Relaxed structures from a DFT study of Sn on Hf's site in free-standing monolayer 1T-HfSe2

They can include metastable forms and reference structures, such as a clean host or a free molecule. Learned potentials proposed many of the starting structures, and made any amorphous part.

A slab (Hf35Se72Sn, charge -2), relaxed in HSE06:
108
Lattice="22.623 0 0 -11.3115 19.5921 0 0 0 19" pbc="T T F"
Se 5.711 1.1 7.93
Se 9.441 1.088 7.94
Se 13.183 1.088 7.94
Se 16.913 1.1 7.93
Se 2.049 1.184 7.929
Se 20.574 1.183 7.929
Se 0 4.388 7.932
Se 3.81 4.398 7.931
Se 7.554 4.361 7.933
Se 11.312 4.357 7.935
Se 15.07 4.361 7.932
Se 18.815 4.396 7.93
Se -1.883 7.634 7.949
Se 1.884 7.634 7.95
Se 5.662 7.631 7.943
Se 9.429 7.617 7.936
Se 13.194 7.617 7.935
Se 16.961 7.631 7.941
Se -3.764 10.888 7.95
Se 7.533 10.872 7.943
Se 11.311 10.869 7.933
Se 15.09 10.872 7.941
Se -5.641 14.144 7.949
Se 5.642 14.143 7.949
Se 9.408 14.094 7.93
Se 13.215 14.095 7.93
Se 11.311 17.225 7.928
Se -7.51 17.398 7.932
Se -3.759 17.405 7.948
Se 0 17.407 7.949
Se 3.759 17.405 7.948
Se 7.511 17.398 7.931
Se 0.001 10.888 7.958
Se 3.765 10.887 7.951
Se -1.882 14.148 7.958
Se 1.883 14.147 7.958
Sn -0.004 0.006 9.499
Hf 3.773 -0.002 9.502
Hf 7.526 0 9.499
Hf 11.311 0 9.501
Hf 15.097 0 9.499
Hf 18.849 -0.001 9.501
Hf -1.887 3.269 9.5
Hf 1.888 3.268 9.497
Hf 5.647 3.259 9.487
Hf 9.423 3.259 9.489
Hf 13.199 3.259 9.489
Hf 16.975 3.26 9.486
Hf -3.763 6.518 9.501
Hf 0.001 6.522 9.516
Hf 3.764 6.517 9.503
Hf 7.535 6.53 9.491
Hf 11.312 6.531 9.492
Hf 15.088 6.531 9.49
Hf -5.656 9.796 9.502
Hf -1.889 9.791 9.516
Hf 1.89 9.791 9.517
Hf 5.657 9.796 9.504
Hf 9.423 9.801 9.49
Hf 13.2 9.802 9.489
Hf -7.549 13.075 9.501
Hf -3.777 13.061 9.516
Hf 0 13.061 9.515
Hf 3.777 13.061 9.517
Hf 7.549 13.074 9.503
Hf 11.312 13.071 9.487
Hf -9.425 16.325 9.499
Hf -5.664 16.331 9.516
Hf -1.888 16.332 9.516
Hf 1.888 16.332 9.515
Hf 5.664 16.33 9.515
Hf 9.426 16.323 9.496
Se 9.429 5.443 11.049
Se 13.195 5.443 11.049
Se 11.312 8.704 11.049
Se 3.799 2.194 11.069
Se 7.552 2.185 11.054
Se 11.312 2.183 11.055
Se 15.072 2.185 11.054
Se 18.824 2.193 11.069
Se 0 2.368 11.07
Se 5.669 5.446 11.056
Se 16.955 5.446 11.055
Se -1.903 5.495 11.071
Se 1.903 5.494 11.071
Se -3.778 8.718 11.063
Se 0 8.721 11.072
Se 3.778 8.718 11.065
Se 7.548 8.704 11.057
Se 15.076 8.704 11.056
Se -5.651 11.96 11.063
Se -1.883 11.974 11.071
Se 1.884 11.974 11.072
Se 5.651 11.961 11.065
Se 9.43 11.959 11.056
Se 13.194 11.959 11.055
Se -7.504 15.195 11.071
Se -3.758 15.231 11.072
Se 0 15.236 11.071
Se 3.759 15.232 11.072
Se 7.505 15.196 11.071
Se 11.311 15.204 11.068
Se -9.263 18.409 11.07
Se 9.262 18.409 11.069
Se -5.6 18.493 11.07
Se -1.872 18.505 11.062
Se 1.873 18.506 11.062
Se 5.6 18.493 11.07

A slab (Hf35Se72Sn, charge +2), relaxed in rev-vdW-DF2:
108
Lattice="22.4991 0 0 -11.2495 19.4848 0 0 0 19" pbc="T T F"
Se 1.922 1.104 7.905
Se 5.637 1.08 7.921
Se 9.374 1.077 7.917
Se 13.117 1.078 7.915
Se 16.856 1.082 7.916
Se 20.573 1.104 7.904
Se -0.003 4.325 7.925
Se 3.759 4.331 7.923
Se 7.498 4.322 7.922
Se 11.246 4.324 7.92
Se 14.993 4.324 7.923
Se 18.733 4.333 7.922
Se -1.883 7.571 7.918
Se 1.874 7.57 7.915
Se 5.625 7.568 7.916
Se 9.374 7.566 7.919
Se 13.12 7.567 7.922
Se 16.867 7.57 7.923
Se -3.755 10.814 7.918
Se -0.005 10.814 7.912
Se 3.746 10.813 7.909
Se 7.498 10.81 7.912
Se 11.248 10.812 7.919
Se 14.996 10.811 7.92
Se 9.37 14.047 7.913
Se 13.126 14.047 7.918
Se -5.627 14.058 7.915
Se -1.88 14.063 7.911
Se 1.87 14.063 7.906
Se 5.62 14.059 7.905
Se -7.499 17.31 7.92
Se -3.749 17.312 7.913
Se -0.005 17.313 7.91
Se 3.742 17.314 7.906
Se 7.493 17.31 7.913
Se 11.248 17.257 7.901
Hf 5.628 3.242 9.512
Hf 9.373 3.239 9.498
Hf 13.119 3.24 9.497
Hf 16.864 3.242 9.509
Hf 1.884 3.26 9.505
Hf 20.607 3.261 9.503
Hf -0.004 6.493 9.489
Hf 3.75 6.492 9.497
Hf 7.499 6.487 9.497
Hf 11.246 6.486 9.502
Hf 14.994 6.487 9.501
Hf 18.742 6.492 9.502
Hf -1.878 9.735 9.497
Hf 1.871 9.736 9.49
Hf 5.621 9.733 9.49
Hf 9.371 9.731 9.494
Hf 13.121 9.731 9.499
Hf 16.871 9.734 9.5
Hf -3.751 12.98 9.494
Hf -0.003 12.981 9.484
Hf 3.745 12.979 9.483
Hf 7.493 12.975 9.487
Hf 11.246 12.974 9.504
Hf 14.999 12.975 9.498
Hf -5.621 16.224 9.485
Hf -1.876 16.227 9.49
Hf 1.87 16.227 9.485
Hf 5.616 16.225 9.476
Hf 9.358 16.207 9.494
Hf 13.134 16.207 9.498
Hf -7.478 19.476 9.502
Hf -3.747 19.476 9.496
Hf -0.003 19.476 9.492
Hf 3.74 19.476 9.491
Hf 7.471 19.476 9.496
Sn 11.249 19.477 9.5
Se -0.005 2.212 11.099
Se 3.753 2.159 11.081
Se 7.504 2.155 11.08
Se 11.247 2.154 11.075
Se 14.989 2.153 11.077
Se 18.738 2.157 11.077
Se -1.881 5.422 11.081
Se 1.876 5.423 11.08
Se 5.625 5.41 11.08
Se 9.371 5.404 11.077
Se 13.12 5.402 11.079
Se 16.867 5.407 11.081
Se -3.752 8.657 11.078
Se -0.001 8.657 11.072
Se 3.748 8.658 11.071
Se 7.496 8.653 11.073
Se 11.244 8.652 11.077
Se 14.995 8.651 11.079
Se -5.623 11.898 11.076
Se -1.873 11.902 11.07
Se 1.872 11.902 11.065
Se 5.617 11.898 11.065
Se 9.366 11.895 11.073
Se 13.123 11.895 11.078
Se -7.488 15.134 11.076
Se -3.748 15.145 11.069
Se -0.001 15.144 11.065
Se 3.743 15.143 11.061
Se 7.48 15.133 11.068
Se 11.244 15.139 11.073
Se -9.327 18.363 11.097
Se -5.609 18.386 11.076
Se -1.872 18.39 11.071
Se 1.869 18.389 11.068
Se 5.603 18.384 11.07
Se 9.321 18.364 11.092

A slab (Hf35Se72Sn), relaxed in rev-vdW-DF2:
108
Lattice="22.4991 0 0 -11.2495 19.4848 0 0 0 19" pbc="T T F"
Se 1.922 1.109 7.911
Se 5.642 1.09 7.924
Se 9.378 1.084 7.924
Se 13.121 1.084 7.925
Se 16.857 1.09 7.925
Se 20.577 1.109 7.911
Se 0 4.337 7.924
Se 3.765 4.341 7.923
Se 7.502 4.331 7.928
Se 11.25 4.332 7.925
Se 14.998 4.331 7.928
Se 18.733 4.341 7.924
Se -1.88 7.582 7.922
Se 1.879 7.582 7.922
Se 5.628 7.579 7.924
Se 9.377 7.576 7.925
Se 13.122 7.576 7.925
Se 16.871 7.579 7.925
Se -3.75 10.825 7.924
Se 0 10.825 7.922
Se 3.75 10.825 7.923
Se 7.5 10.821 7.924
Se 11.25 10.822 7.928
Se 14.999 10.821 7.924
Se -5.623 14.066 7.922
Se -1.875 14.072 7.922
Se 1.875 14.072 7.922
Se 5.623 14.066 7.922
Se 9.373 14.054 7.925
Se 13.126 14.054 7.924
Se -7.494 17.315 7.925
Se -3.744 17.321 7.921
Se 0 17.319 7.924
Se 3.744 17.321 7.922
Se 7.493 17.316 7.925
Se 11.249 17.265 7.913
Sn 0 0 9.502
Hf 3.779 0 9.499
Hf 7.508 0 9.5
Hf 11.25 0 9.499
Hf 14.991 0 9.502
Hf 18.719 0 9.5
Hf 9.377 3.249 9.499
Hf 13.122 3.249 9.5
Hf -1.891 3.274 9.498
Hf 1.89 3.273 9.498
Hf 5.631 3.251 9.514
Hf 16.867 3.251 9.516
Hf -3.754 6.502 9.502
Hf 0 6.502 9.487
Hf 3.754 6.502 9.501
Hf 7.503 6.496 9.499
Hf 11.25 6.495 9.503
Hf 14.996 6.496 9.499
Hf -5.625 9.742 9.499
Hf -1.875 9.745 9.499
Hf 1.874 9.745 9.499
Hf 5.625 9.742 9.498
Hf 9.375 9.739 9.5
Hf 13.124 9.74 9.5
Hf -7.495 12.982 9.5
Hf -3.747 12.989 9.499
Hf 0 12.989 9.496
Hf 3.747 12.989 9.499
Hf 7.495 12.982 9.501
Hf 11.249 12.982 9.515
Hf -9.36 16.21 9.5
Hf -5.619 16.234 9.487
Hf -1.873 16.235 9.499
Hf 1.872 16.235 9.499
Hf 5.618 16.233 9.488
Hf 9.359 16.211 9.501
Se 0 2.22 11.087
Se 3.755 2.168 11.075
Se 7.507 2.164 11.078
Se 11.25 2.165 11.075
Se 14.992 2.164 11.079
Se 18.744 2.168 11.076
Se -1.876 5.429 11.077
Se 1.877 5.429 11.076
Se 5.627 5.419 11.078
Se 9.375 5.412 11.076
Se 13.124 5.413 11.076
Se 16.871 5.419 11.079
Se -3.75 8.665 11.075
Se 0 8.663 11.071
Se 3.75 8.664 11.074
Se 7.5 8.66 11.074
Se 11.25 8.659 11.076
Se 15 8.659 11.075
Se -5.621 11.905 11.075
Se -1.873 11.908 11.073
Se 1.873 11.908 11.073
Se 5.62 11.904 11.075
Se 9.37 11.901 11.079
Se 13.129 11.901 11.079
Se -7.485 15.144 11.077
Se 7.485 15.144 11.077
Se 11.25 15.148 11.076
Se -3.747 15.153 11.071
Se 0 15.152 11.073
Se 3.746 15.152 11.072
Se -9.327 18.375 11.088
Se -5.609 18.395 11.076
Se -1.871 18.4 11.075
Se 1.87 18.4 11.075
Se 5.609 18.395 11.077
Se 9.326 18.374 11.089

A slab (Hf35Se72Sn, charge -1, net moment 1 μB), relaxed in rev-vdW-DF2:
108
Lattice="22.4991 0 0 -11.2495 19.4848 0 0 0 19" pbc="T T F"
Se 1.969 1.135 7.91
Se 5.665 1.085 7.921
Se 9.374 1.078 7.926
Se 13.124 1.077 7.924
Se 16.834 1.087 7.921
Se 20.531 1.135 7.908
Se 7.508 4.334 7.916
Se 11.248 4.339 7.921
Se 14.995 4.333 7.915
Se 0.001 4.351 7.919
Se 3.774 4.362 7.92
Se 18.724 4.362 7.92
Se -1.879 7.582 7.933
Se 1.879 7.581 7.931
Se 5.623 7.579 7.925
Se 9.383 7.571 7.922
Se 13.117 7.572 7.922
Se 16.877 7.578 7.925
Se -3.744 10.829 7.927
Se -0.002 10.831 7.935
Se 3.747 10.828 7.925
Se 7.496 10.827 7.926
Se 11.251 10.819 7.918
Se 15.001 10.827 7.927
Se 9.36 14.033 7.924
Se 13.14 14.033 7.924
Se -5.623 14.065 7.937
Se -1.871 14.068 7.937
Se 1.87 14.069 7.936
Se 5.623 14.064 7.933
Se 11.249 17.21 7.91
Se -7.48 17.308 7.923
Se -3.745 17.321 7.935
Se 0.001 17.314 7.927
Se 3.742 17.321 7.932
Se 7.483 17.308 7.92
Hf 3.768 0.001 9.498
Hf 7.496 -0.001 9.521
Hf 11.249 0.002 9.494
Hf 15.005 -0.001 9.519
Hf 18.731 0.002 9.495
Hf 5.623 3.246 9.49
Hf 9.376 3.243 9.489
Hf 13.122 3.243 9.483
Hf 16.875 3.247 9.494
Hf -1.885 3.261 9.491
Hf 1.884 3.261 9.495
Hf -3.746 6.49 9.518
Hf 0 6.499 9.505
Hf 3.748 6.49 9.518
Hf 7.498 6.498 9.489
Hf 11.251 6.494 9.513
Hf 15.001 6.499 9.487
Hf -1.876 9.739 9.508
Hf 1.876 9.74 9.502
Hf 5.627 9.74 9.494
Hf 9.371 9.741 9.485
Hf 13.128 9.742 9.49
Hf 16.872 9.74 9.491
Hf -7.501 12.994 9.523
Hf -3.753 12.99 9.51
Hf 0.001 12.989 9.519
Hf 3.752 12.99 9.508
Hf 7.502 12.993 9.521
Hf 11.248 12.992 9.499
Hf -5.622 16.235 9.509
Hf -1.877 16.238 9.505
Hf 1.876 16.238 9.508
Hf 5.621 16.235 9.502
Hf 9.365 16.221 9.497
Hf 13.132 16.219 9.495
Sn -11.249 19.482 9.511
Se 3.765 2.174 11.074
Se 7.506 2.177 11.076
Se 11.251 2.169 11.068
Se 14.99 2.177 11.075
Se 18.737 2.172 11.073
Se -0.001 2.286 11.089
Se -1.879 5.438 11.085
Se 1.88 5.44 11.086
Se 5.638 5.412 11.075
Se 9.37 5.409 11.071
Se 13.13 5.407 11.069
Se 16.861 5.413 11.076
Se -3.756 8.673 11.079
Se 0.002 8.669 11.081
Se 3.755 8.674 11.078
Se 7.504 8.658 11.068
Se 11.248 8.665 11.071
Se 14.998 8.657 11.068
Se -5.616 11.893 11.082
Se -1.876 11.905 11.086
Se 1.877 11.904 11.083
Se 5.616 11.894 11.081
Se 9.38 11.892 11.078
Se 13.119 11.893 11.08
Se -7.48 15.137 11.09
Se 3.743 15.15 11.083
Se 7.477 15.137 11.087
Se 11.25 15.139 11.077
Se -3.74 15.15 11.085
Se -0.001 15.156 11.085
Se -9.271 18.341 11.092
Se 9.27 18.342 11.09
Se -5.599 18.393 11.09
Se -1.86 18.399 11.08
Se 1.86 18.4 11.08
Se 5.598 18.391 11.086

A slab (Hf35Se72Sn, charge -2), relaxed in rev-vdW-DF2:
108
Lattice="22.4991 0 0 -11.2495 19.4848 0 0 0 19" pbc="T T F"
Se 5.681 1.092 7.91
Se 9.388 1.079 7.92
Se 13.111 1.079 7.921
Se 16.818 1.091 7.911
Se 2.037 1.177 7.908
Se 20.461 1.177 7.908
Se 7.511 4.336 7.905
Se 11.25 4.332 7.906
Se 14.988 4.336 7.905
Se 0 4.363 7.921
Se 3.786 4.374 7.911
Se 18.713 4.373 7.911
Se -1.87 7.593 7.934
Se 1.87 7.593 7.934
Se 5.628 7.591 7.919
Se 9.377 7.576 7.905
Se 13.122 7.576 7.905
Se 16.871 7.59 7.918
Se -3.741 10.83 7.933
Se 0 10.829 7.946
Se 3.741 10.83 7.935
Se 7.49 10.815 7.918
Se 11.249 10.812 7.903
Se 15.009 10.815 7.917
Se 9.354 14.019 7.91
Se 13.144 14.02 7.908
Se -5.609 14.069 7.933
Se -1.872 14.071 7.946
Se 1.872 14.071 7.947
Se 5.608 14.069 7.935
Se 11.249 17.131 7.906
Se -7.471 17.304 7.92
Se -3.738 17.308 7.935
Se 0 17.31 7.936
Se 3.739 17.308 7.936
Se 7.471 17.304 7.921
Sn 0 0 9.502
Hf 3.761 0 9.501
Hf 7.486 0 9.501
Hf 11.249 0 9.502
Hf 15.013 0 9.502
Hf 18.737 0 9.502
Hf 5.62 3.245 9.479
Hf 9.373 3.241 9.48
Hf 13.125 3.241 9.48
Hf 16.878 3.246 9.48
Hf -1.881 3.258 9.501
Hf 1.88 3.258 9.501
Hf -3.743 6.484 9.5
Hf 0 6.491 9.522
Hf 3.743 6.483 9.5
Hf 7.494 6.497 9.478
Hf 11.25 6.495 9.481
Hf 15.005 6.497 9.478
Hf -5.625 9.743 9.498
Hf -1.88 9.739 9.521
Hf 1.879 9.738 9.521
Hf 5.625 9.742 9.5
Hf 9.37 9.746 9.478
Hf 13.129 9.747 9.477
Hf -7.507 13.002 9.498
Hf -3.756 12.988 9.52
Hf 0 12.99 9.519
Hf 3.755 12.988 9.522
Hf 7.506 13.001 9.5
Hf 11.249 12.994 9.477
Hf -9.37 16.227 9.5
Hf -5.629 16.24 9.521
Hf -1.877 16.244 9.522
Hf 1.876 16.244 9.523
Hf 5.628 16.239 9.523
Hf 9.368 16.228 9.501
Se 3.778 2.182 11.081
Se 7.511 2.177 11.067
Se 11.25 2.175 11.067
Se 14.988 2.178 11.067
Se 18.721 2.182 11.081
Se 0 2.355 11.095
Se 5.641 5.417 11.066
Se 9.378 5.415 11.054
Se 13.122 5.415 11.054
Se 16.858 5.417 11.066
Se -1.895 5.467 11.09
Se 1.895 5.466 11.091
Se -3.76 8.671 11.08
Se 0 8.673 11.095
Se 3.759 8.67 11.081
Se 7.509 8.655 11.065
Se 11.25 8.657 11.053
Se 14.991 8.656 11.064
Se -5.621 11.894 11.079
Se -1.873 11.908 11.093
Se 1.872 11.908 11.094
Se 5.621 11.894 11.081
Se 9.38 11.892 11.065
Se 13.12 11.892 11.064
Se -7.464 15.11 11.089
Se -3.739 15.148 11.095
Se 3.739 15.148 11.097
Se 7.464 15.11 11.091
Se 11.25 15.121 11.08
Se 0 15.152 11.095
Se -9.211 18.308 11.094
Se 9.212 18.308 11.095
Se -5.569 18.393 11.091
Se -1.862 18.406 11.082
Se 1.861 18.406 11.083
Se 5.569 18.393 11.092
